Relaxed structures: Pbam Bi2Al4O9(100) on P-1 Nb2Se9(001)

3 cells of Bi2Al4O9(100) on 2 of Nb2Se9(001), with [010] along [100]; the film is strained by +2.2% and −2.5% in the plane and +0.0% along its normal. The learned potential PET-MAD placed the film on the substrate, for up to three pairs of terminations. DFT then relaxed up to 6 Å on each side of the interface, with the rest of the substrate held and the rest of the film rigid, and the same atoms of each slab alone.

The interface (60 Al, 30 Bi, 24 Nb, 135 O and 108 Se atoms), relaxed in r2SCAN+rVV10:
357
Lattice="8.2038 0 0 -0.6568 16.7575 0 0 0 61.44" pbc="T T F"
Se 6.632 2.851 6.848
Se 4.675 4.086 6.803
Se 6.303 11.23 6.848
Se 4.346 12.465 6.803
Se 4.175 0.456 8.727
Se 3.846 8.835 8.727
Nb 5.068 2.656 8.847
Nb 4.74 11.035 8.847
Se 1.272 1.839 8.883
Se 0.944 10.218 8.883
Se 2.613 3.654 9.562
Se 2.284 12.033 9.562
Se 7.257 2.112 10.123
Se 6.929 10.491 10.123
Nb 2.874 1.456 11.04
Nb 2.546 9.834 11.04
Se 1.624 7.335 11.053
Se 1.296 15.714 11.053
Se 5.158 2.912 11.395
Se 4.83 11.29 11.395
Se 3.614 7.69 12.194
Se 3.285 16.069 12.194
Se 0.768 2.373 12.325
Se 0.44 10.752 12.325
Se 7.099 7.564 12.973
Se 6.771 15.942 12.973
Nb 1.726 0.139 13.389
Nb 1.398 8.517 13.389
Se 2.809 2.484 13.513
Se 2.481 10.863 13.513
Se 6.255 0.404 14.616
Se 5.927 8.783 14.616
Se 5.1 5.219 14.838
Se 1.556 6.188 14.809
Se 4.771 13.598 14.838
Se 1.228 14.566 14.809
Se 7.135 4.107 14.927
Se 6.806 12.486 14.927
Nb 7.185 6.673 15.57
Nb 6.856 15.051 15.57
Se 0.463 0.718 15.695
Se 2.603 8.114 15.714
Se 0.134 9.097 15.695
Se 2.275 16.493 15.714
Se 4.873 2.207 17.13
Se 2.404 3.19 17.111
Se 4.545 10.585 17.13
Se 2.076 11.569 17.111
Nb 6.026 4.631 17.255
Nb 5.698 13.01 17.255
Se 6.077 7.197 17.898
Se 5.748 15.576 17.898
Se 3.451 5.116 18.016
Se -0.092 6.084 17.987
Se 3.123 13.495 18.016
Se -0.42 14.463 17.987
Se 7.284 2.521 18.209
Se 6.956 10.899 18.209
Se 2.609 0.326 19.375
Nb 3.589 2.774 19.429
Se 2.281 8.704 19.375
Nb 3.26 11.153 19.429
Se 6.09 3.762 19.848
Se 5.762 12.141 19.848
Se 4.573 0.605 20.588
Se 1.398 3.684 20.572
Se 4.245 8.984 20.588
Se 1.069 12.062 20.572
Se 8.084 0.526 21.312
Se 7.756 8.905 21.312
Nb 2.382 1.514 21.731
Nb 2.054 9.893 21.731
Se 3.361 3.963 21.785
Se 3.033 12.342 21.785
Se 6.89 1.768 22.951
Se 6.562 10.147 22.951
Se 2.191 7.551 23.143
Se 1.863 15.93 23.143
Se 5.735 6.583 23.173
Se 5.406 14.961 23.173
Se 7.77 5.47 23.262
Se 7.441 13.849 23.262
Nb 7.82 8.036 23.905
Nb 7.491 16.415 23.905
Se 3.567 1.099 24.049
Se 1.097 2.082 24.029
Se 3.238 9.477 24.049
Se 0.769 10.46 24.029
Se 3.039 4.553 25.446
Se 2.711 12.932 25.446
Se 5.508 3.57 25.465
Se 5.18 11.949 25.465
Nb 6.661 5.995 25.589
Nb 6.333 14.373 25.589
Se 7.04 0.181 26.232
Se 6.711 8.56 26.232
Se 0.543 7.448 26.322
Se 0.214 15.827 26.322
Se 4.086 6.48 26.351
Se 3.758 14.858 26.351
Se 7.919 3.884 26.544
Se 7.591 12.263 26.544
Se 2.597 10.275 27.71
Nb 4.232 4.176 27.786
Nb 3.89 12.533 27.757
Se 3.296 1.733 27.871
Se 6.738 5.156 28.172
Se 6.41 13.457 28.193
Se 4.656 10.183 28.765
Se 2.016 5.056 28.933
Se 5.261 2.094 29.07
Se 1.863 13.566 29.113
Se 0.578 1.999 29.779
Se 3.994 5.506 30.044
Se 0.033 10.501 29.97
Se 3.97 13.669 30.099
Nb 3.108 3.003 30.239
Nb 2.729 11.288 30.184
Se 2.313 8.841 31.245
Se 3.108 0.481 31.364
Se 7.454 3.093 31.425
Se 6.881 11.678 31.503
Se 4.27 9.872 32.069
Nb 1.031 1.394 32.208
Se 1.907 12.662 32.402
Se 4.474 3.379 32.541
Nb 0.768 10.588 32.452
Se 2.136 3.75 32.645
Se -0.534 16.056 33.213
Bi 5.003 0.855 34.212
Bi 4.462 6.34 34.275
Bi 4.293 12.14 34.287
Se 8.118 1.23 34.552
Se 1.054 8.989 34.674
Se -0.24 10.881 34.751
O 3.132 0.858 35.31
O 5.638 5.253 35.517
O 2.818 6.42 35.571
O 2.579 9.255 35.592
O 2.648 12.024 35.56
O 5.199 2.315 35.718
O 2.929 3.762 35.681
O 4.909 7.892 35.668
O 2.494 14.801 35.685
O 4.864 10.707 35.779
O 4.927 13.408 35.781
O 4.775 16.352 35.884
Al 5.838 3.768 36.377
Al 5.596 9.279 36.42
Al 3.362 2.264 36.465
Al 5.402 14.885 36.512
Al 2.811 16.281 36.531
Al 3.223 7.812 36.722
Al 2.957 13.5 36.731
Al 3.148 5.037 36.817
Al 3.123 10.713 36.755
O 7.408 3.551 37.024
O 7.143 9.102 37.113
O 7.001 14.73 37.067
O 4.081 0.955 37.726
O 1.885 2.339 37.695
O 4.543 3.893 37.721
O 4.156 9.253 37.701
O 1.557 10.6 37.745
O 1.336 16.229 37.702
O 3.904 6.483 37.832
O 1.664 7.91 37.752
O 1.457 13.484 37.83
O 4.073 14.764 37.8
Al 0.67 3.617 37.943
O 1.702 5.056 37.871
O 3.701 12.069 37.874
Al 0.287 14.831 37.943
Bi 6.311 0.968 38.048
Al 0.467 9.221 37.979
Bi 6.136 6.479 38.092
Bi 5.93 12.169 38.083
Bi 2.266 0.918 39.234
Bi 2.01 6.522 39.384
Bi 1.811 12.068 39.351
O 0.075 0.941 39.504
Al 4.857 3.702 39.501
O -0.143 6.532 39.52
Al 4.629 9.261 39.5
O -0.358 12.088 39.518
Al 4.436 14.843 39.54
O 0.12 3.71 39.606
O -0.058 9.293 39.629
O 5.67 10.666 39.64
O -0.284 14.88 39.61
O 5.924 2.3 39.696
O 5.885 5.122 39.728
O 5.734 7.878 39.673
O 5.539 13.447 39.742
O 5.44 16.28 39.672
O 3.535 3.704 40.648
Al 7.57 5.051 40.62
O 3.316 9.29 40.648
Al 7.351 10.636 40.62
O 3.097 14.876 40.648
Al 7.133 16.222 40.62
Al 7.701 2.36 40.666
Al 7.482 7.946 40.666
Al 7.263 13.531 40.666
O 1.177 2.308 41.621
O 1.078 5.099 41.596
O 0.958 7.894 41.621
O 0.859 10.685 41.596
O 0.739 13.479 41.621
O 0.64 16.271 41.596
O 6.934 3.707 41.711
O 6.715 9.293 41.711
O 6.496 14.878 41.711
O 7.185 0.902 41.753
Al 2.216 3.724 41.787
O 6.966 6.488 41.753
Al 1.998 9.309 41.787
O 6.747 12.074 41.753
Al 1.779 14.895 41.787
Bi 5.025 0.873 41.922
Bi 4.806 6.459 41.922
Bi 4.587 12.045 41.922
Bi 0.923 0.876 43.217
Bi 0.704 6.462 43.217
Bi 0.485 12.047 43.217
O 3.084 0.899 43.394
O 2.832 3.704 43.427
Al 6.318 3.724 43.351
O 2.865 6.485 43.394
O 2.613 9.29 43.427
Al 6.099 9.31 43.351
O 2.646 12.071 43.394
O 2.394 14.876 43.427
Al 5.88 14.896 43.351
O 5.274 2.311 43.514
O 5.176 5.096 43.541
O 5.056 7.897 43.514
O 4.957 10.681 43.541
O 4.837 13.483 43.514
O 4.738 16.267 43.541
Al 3.602 2.359 44.476
O 7.637 3.7 44.49
Al 3.469 5.045 44.523
Al 3.383 7.945 44.476
O 7.418 9.286 44.49
Al 3.25 10.631 44.523
Al 3.164 13.531 44.476
O 7.199 14.872 44.49
Al 3.031 16.217 44.523
O 1.886 2.306 45.443
O 1.667 7.892 45.443
O 1.448 13.478 45.443
O 1.788 5.098 45.472
O 1.57 10.684 45.472
O 1.351 16.269 45.472
O 4.208 0.919 45.605
Al 0.748 3.68 45.634
O 4.245 3.702 45.565
O 3.99 6.505 45.605
Al 0.529 9.266 45.634
O 4.026 9.287 45.565
O 3.771 12.091 45.605
Al 0.31 14.852 45.634
O 3.807 14.873 45.565
Bi 6.367 0.943 45.768
Bi 6.148 6.529 45.768
Bi 5.929 12.115 45.768
Bi 2.262 0.947 47.066
Bi 2.043 6.533 47.066
Bi 1.824 12.119 47.066
O 0.106 0.922 47.233
Al 4.854 3.68 47.206
O -0.113 6.508 47.233
Al 4.635 9.265 47.206
O -0.332 12.094 47.233
Al 4.416 14.851 47.206
O 0.138 3.704 47.277
O -0.081 9.289 47.277
O -0.3 14.875 47.277
O 5.989 2.303 47.391
O 5.891 5.099 47.365
O 5.77 7.888 47.391
O 5.673 10.685 47.365
O 5.551 13.474 47.391
O 5.454 16.27 47.365
O 3.535 3.704 48.346
Al 7.57 5.051 48.318
O 3.316 9.29 48.346
Al 7.351 10.636 48.318
O 3.097 14.876 48.346
Al 7.133 16.222 48.318
Al 7.701 2.36 48.364
Al 7.482 7.946 48.364
Al 7.263 13.531 48.364
O 1.13 5.153 49.202
O 0.911 10.739 49.202
O 0.692 16.325 49.202
O 1.18 2.321 49.323
O 0.961 7.907 49.323
O 0.742 13.493 49.323
O 6.931 3.701 49.365
O 6.712 9.287 49.365
O 6.493 14.873 49.365
O 7.217 0.862 49.461
Al 2.187 3.752 49.476
O 6.998 6.448 49.461
Al 1.968 9.338 49.476
O 6.779 12.034 49.461
Al 1.749 14.924 49.476
Bi 5.064 0.84 49.644
Bi 4.845 6.425 49.644
Bi 4.627 12.011 49.644
Bi 0.996 0.837 50.907
Bi 0.777 6.423 50.907
Bi 0.558 12.008 50.907
Al 6.426 3.782 51.031
Al 6.207 9.368 51.031
Al 5.988 14.953 51.031
O 5.604 2.227 51.245
O 2.407 3.917 51.25
O 5.09 4.953 51.181
O 5.385 7.812 51.245
O 2.188 9.502 51.25
O 4.871 10.539 51.181
O 5.166 13.398 51.245
O 1.969 15.088 51.25
O 4.652 16.125 51.181
O 3.247 1.002 51.277
O 3.029 6.588 51.277
O 2.81 12.174 51.277
O 7.838 4.098 51.963
O 7.619 9.684 51.963
O 7.4 15.27 51.963
Al 4.268 2.087 52.364
Al 3.604 4.942 52.36
Al 4.049 7.673 52.364
Al 3.385 10.528 52.36
Al 3.83 13.259 52.364
Al 3.166 16.114 52.36
Al 1.176 3.712 52.6
Al 0.957 9.298 52.6
Al 0.738 14.884 52.6
O 1.284 2.146 53.331
O 4.035 3.498 53.282
O 1.065 7.732 53.331
O 3.816 9.084 53.282
O 0.847 13.318 53.331
O 3.597 14.67 53.282
O 1.831 5.059 53.485
O 1.612 10.645 53.485
O 1.393 16.231 53.485
O 4.282 0.769 53.555
O 4.064 6.355 53.555
O 3.845 11.941 53.555
Bi 2.484 1.113 54.631
Bi 2.265 6.699 54.631
Bi 2.046 12.285 54.631

The strained slab of Pbam Bi2Al4O9(100) alone (60 Al, 30 Bi and 135 O atoms), relaxed in r2SCAN+rVV10:
225
Lattice="8.2038 0 0 -0.6568 16.7575 0 0 0 33.6" pbc="T T F"
Bi 4.778 0.701 6.673
Bi 4.559 6.287 6.673
Bi 4.34 11.873 6.673
O 2.977 1.088 7.721
O 2.759 6.674 7.721
O 2.539 12.26 7.721
O 5.212 2.358 7.804
O 4.993 7.944 7.804
O 4.774 13.531 7.804
O 5.784 5.26 7.945
O 5.565 10.846 7.945
O 5.347 16.432 7.946
O 3.042 3.95 8.002
O 2.822 9.536 8.002
O 2.604 15.121 8.002
Al 5.899 3.698 8.681
Al 5.68 9.284 8.681
Al 5.461 14.87 8.681
Al 3.467 2.494 8.918
Al 2.779 5.354 8.91
Al 3.248 8.081 8.918
Al 2.56 10.941 8.91
Al 3.029 13.666 8.918
Al 2.341 16.526 8.91
O 7.441 3.313 9.312
O 7.222 8.899 9.312
O 7.004 14.484 9.312
O 4.033 0.828 9.994
O 4.678 3.485 10.04
O 1.443 5.196 10.029
O 3.814 6.414 9.994
O 4.459 9.071 10.04
O 1.224 10.781 10.028
O 3.595 11.999 9.995
O 4.24 14.657 10.04
O 1.005 16.367 10.028
O 1.981 2.473 10.1
O 1.762 8.059 10.1
O 1.543 13.645 10.1
Al 0.638 3.634 10.252
Al 0.419 9.22 10.252
Al 0.201 14.805 10.252
Bi 6.278 0.988 10.379
Bi 6.059 6.574 10.378
Bi 5.84 12.16 10.378
Bi 2.215 0.992 11.63
Bi 1.996 6.578 11.63
Bi 1.777 12.164 11.63
O 0.07 0.969 11.817
Al 4.881 3.659 11.819
O -0.149 6.555 11.817
Al 4.663 9.245 11.819
O -0.368 12.141 11.817
Al 4.443 14.83 11.819
O 0.123 3.715 11.914
O -0.096 9.3 11.914
O -0.315 14.886 11.914
O 5.885 5.094 11.97
O 5.666 10.68 11.97
O 5.447 16.265 11.97
O 5.934 2.252 12.089
O 5.715 7.838 12.089
O 5.496 13.424 12.089
O 3.531 3.71 12.949
Al 7.567 5.056 12.921
O 3.312 9.296 12.949
Al 7.348 10.642 12.921
O 3.093 14.882 12.949
Al 7.129 16.228 12.921
Al 7.697 2.365 12.968
Al 7.478 7.951 12.968
Al 7.259 13.537 12.968
O 1.173 2.313 13.922
O 1.074 5.105 13.898
O 0.954 7.899 13.922
O 0.855 10.691 13.898
O 0.735 13.485 13.922
O 0.636 16.276 13.898
O 6.93 3.712 14.012
O 6.711 9.298 14.012
O 6.492 14.884 14.012
O 7.181 0.908 14.055
Al 2.213 3.729 14.088
O 6.962 6.494 14.055
Al 1.994 9.315 14.088
O 6.743 12.08 14.055
Al 1.775 14.901 14.088
Bi 5.021 0.879 14.224
Bi 4.802 6.464 14.224
Bi 4.583 12.05 14.224
Bi 0.919 0.881 15.519
Bi 0.7 6.467 15.519
Bi 0.481 12.053 15.519
O 3.08 0.905 15.695
O 2.829 3.709 15.729
Al 6.315 3.73 15.652
O 2.861 6.491 15.695
O 2.61 9.295 15.729
Al 6.096 9.316 15.652
O 2.642 12.077 15.695
O 2.391 14.881 15.729
Al 5.877 14.902 15.652
O 5.271 2.317 15.815
O 5.172 5.101 15.843
O 5.052 7.903 15.815
O 4.954 10.687 15.843
O 4.833 13.489 15.815
O 4.735 16.273 15.843
Al 3.598 2.365 16.777
O 7.634 3.706 16.791
Al 3.466 5.051 16.825
Al 3.379 7.951 16.777
O 7.415 9.292 16.791
Al 3.247 10.637 16.825
Al 3.16 13.537 16.777
O 7.196 14.878 16.791
Al 3.028 16.222 16.825
O 1.882 2.312 17.744
O 1.663 7.897 17.744
O 1.444 13.483 17.744
O 1.785 5.103 17.773
O 1.566 10.689 17.773
O 1.347 16.275 17.773
O 4.205 0.924 17.906
Al 0.745 3.686 17.936
O 4.242 3.707 17.866
O 3.986 6.51 17.906
Al 0.526 9.272 17.936
O 4.023 9.293 17.866
O 3.767 12.096 17.906
Al 0.307 14.858 17.936
O 3.804 14.879 17.866
Bi 6.363 0.949 18.07
Bi 6.144 6.535 18.07
Bi 5.925 12.12 18.07
Bi 2.259 0.953 19.367
Bi 2.04 6.538 19.367
Bi 1.821 12.124 19.367
O 0.103 0.928 19.535
Al 4.85 3.685 19.507
O -0.116 6.514 19.535
Al 4.631 9.271 19.507
O -0.335 12.1 19.535
Al 4.412 14.857 19.507
O 0.135 3.709 19.578
O -0.084 9.295 19.578
O -0.303 14.881 19.578
O 5.985 2.308 19.692
O 5.888 5.104 19.667
O 5.766 7.894 19.692
O 5.669 10.69 19.667
O 5.547 13.48 19.692
O 5.45 16.276 19.667
O 3.531 3.71 20.647
Al 7.567 5.056 20.619
O 3.312 9.296 20.647
Al 7.348 10.642 20.619
O 3.093 14.882 20.647
Al 7.129 16.228 20.619
Al 7.697 2.365 20.666
Al 7.478 7.951 20.666
Al 7.259 13.537 20.666
O 1.126 5.159 21.504
O 0.907 10.745 21.504
O 0.688 16.331 21.504
O 1.177 2.327 21.624
O 0.958 7.913 21.624
O 0.739 13.499 21.624
O 6.928 3.707 21.667
O 6.709 9.293 21.667
O 6.49 14.879 21.667
O 7.213 0.867 21.763
Al 2.183 3.758 21.777
O 6.994 6.453 21.763
Al 1.964 9.344 21.777
O 6.775 12.039 21.763
Al 1.746 14.929 21.777
Bi 5.061 0.845 21.945
Bi 4.842 6.431 21.945
Bi 4.623 12.017 21.945
Bi 0.993 0.842 23.209
Bi 0.774 6.428 23.209
Bi 0.555 12.014 23.209
Al 6.423 3.787 23.332
Al 6.204 9.373 23.332
Al 5.985 14.959 23.332
O 5.6 2.232 23.547
O 5.087 4.959 23.483
O 5.381 7.818 23.547
O 4.868 10.545 23.483
O 5.162 13.404 23.547
O 4.649 16.13 23.483
O 3.244 1.008 23.579
O 2.404 3.922 23.551
O 3.025 6.594 23.579
O 2.185 9.508 23.551
O 2.806 12.18 23.579
O 1.966 15.094 23.551
O 7.834 4.103 24.265
O 7.615 9.689 24.265
O 7.396 15.275 24.265
Al 4.265 2.092 24.666
Al 3.6 4.948 24.661
Al 4.046 7.678 24.666
Al 3.381 10.534 24.661
Al 3.827 13.264 24.666
Al 3.162 16.12 24.661
Al 1.172 3.717 24.901
Al 0.953 9.303 24.901
Al 0.734 14.889 24.901
O 1.281 2.152 25.632
O 4.032 3.503 25.583
O 1.062 7.737 25.632
O 3.813 9.089 25.583
O 0.843 13.323 25.632
O 3.594 14.675 25.583
O 1.827 5.065 25.787
O 1.608 10.65 25.787
O 1.389 16.236 25.787
O 4.279 0.775 25.857
O 4.06 6.361 25.857
O 3.841 11.947 25.857
Bi 2.481 1.119 26.933
Bi 2.262 6.705 26.933
Bi 2.043 12.291 26.933
